Relaxed structures from a DFT study of perovskite CaTiO3; (111) film clamped to the lattice of SrRuO3

They can include metastable forms, forms that only their symmetry keeps from distorting, and reference structures, such as a clean host or a free molecule. Many lattices were held, and may come from another functional. Learned potentials proposed many of the starting structures, and made any amorphous part.

A crystal, started in the perovskite structure (CaTiO3), relaxed in PBEsol while clamped as a (111) film:
{"group": "Pc", "cell": {"a": 5.331, "b": 5.516, "c": 9.223, "beta": 123.13}, "sites": [["Ca", "2a", 0.5193, 0.2986, 0.0031], ["Ca", "2a", 0.9882, 0.2039, 0.497], ["O", "2a", 0.0685, 0.2299, 0.9915], ["O", "2a", 0.412, 0.2715, 0.4929], ["O", "2a", 0.4905, 0.0395, 0.786], ["O", "2a", 0.5733, 0.4585, 0.2846], ["O", "2a", 0.9103, 0.0399, 0.2034], ["O", "2a", 0.987, 0.4604, 0.7001], ["Ti", "2a", 0.263, 0.2424, 0.257], ["Ti", "2a", 0.7682, 0.2528, 0.7545]]}

A crystal, started in the perovskite structure (CaTiO3), relaxed in r2SCAN+rVV10 while clamped as a (111) film:
{"group": "Pc", "cell": {"a": 5.343, "b": 5.529, "c": 9.233, "beta": 123.09}, "sites": [["Ca", "2a", 0.5184, 0.2971, 0.0029], ["Ca", "2a", 0.989, 0.2055, 0.4969], ["O", "2a", 0.0667, 0.2308, 0.9916], ["O", "2a", 0.4142, 0.2706, 0.4931], ["O", "2a", 0.4892, 0.0393, 0.7849], ["O", "2a", 0.5726, 0.4583, 0.2838], ["O", "2a", 0.9116, 0.0395, 0.2047], ["O", "2a", 0.9885, 0.4604, 0.7016], ["Ti", "2a", 0.2628, 0.2427, 0.2565], ["Ti", "2a", 0.7674, 0.2525, 0.754]]}

A crystal, started in the perovskite structure (CaTiO3), relaxed in LDA while clamped as a (111) film:
{"group": "Pc", "cell": {"a": 5.275, "b": 5.465, "c": 9.104, "beta": 122.99}, "sites": [["Ca", "2a", 0.517, 0.2999, 0.0021], ["Ca", "2a", 0.985, 0.2013, 0.4953], ["O", "2a", 0.0725, 0.2289, 0.9931], ["O", "2a", 0.4141, 0.2721, 0.495], ["O", "2a", 0.4934, 0.0405, 0.7879], ["O", "2a", 0.5781, 0.4577, 0.2863], ["O", "2a", 0.9106, 0.042, 0.2037], ["O", "2a", 0.9914, 0.4596, 0.7005], ["Ti", "2a", 0.2568, 0.2441, 0.2537], ["Ti", "2a", 0.7614, 0.2532, 0.7524]]}
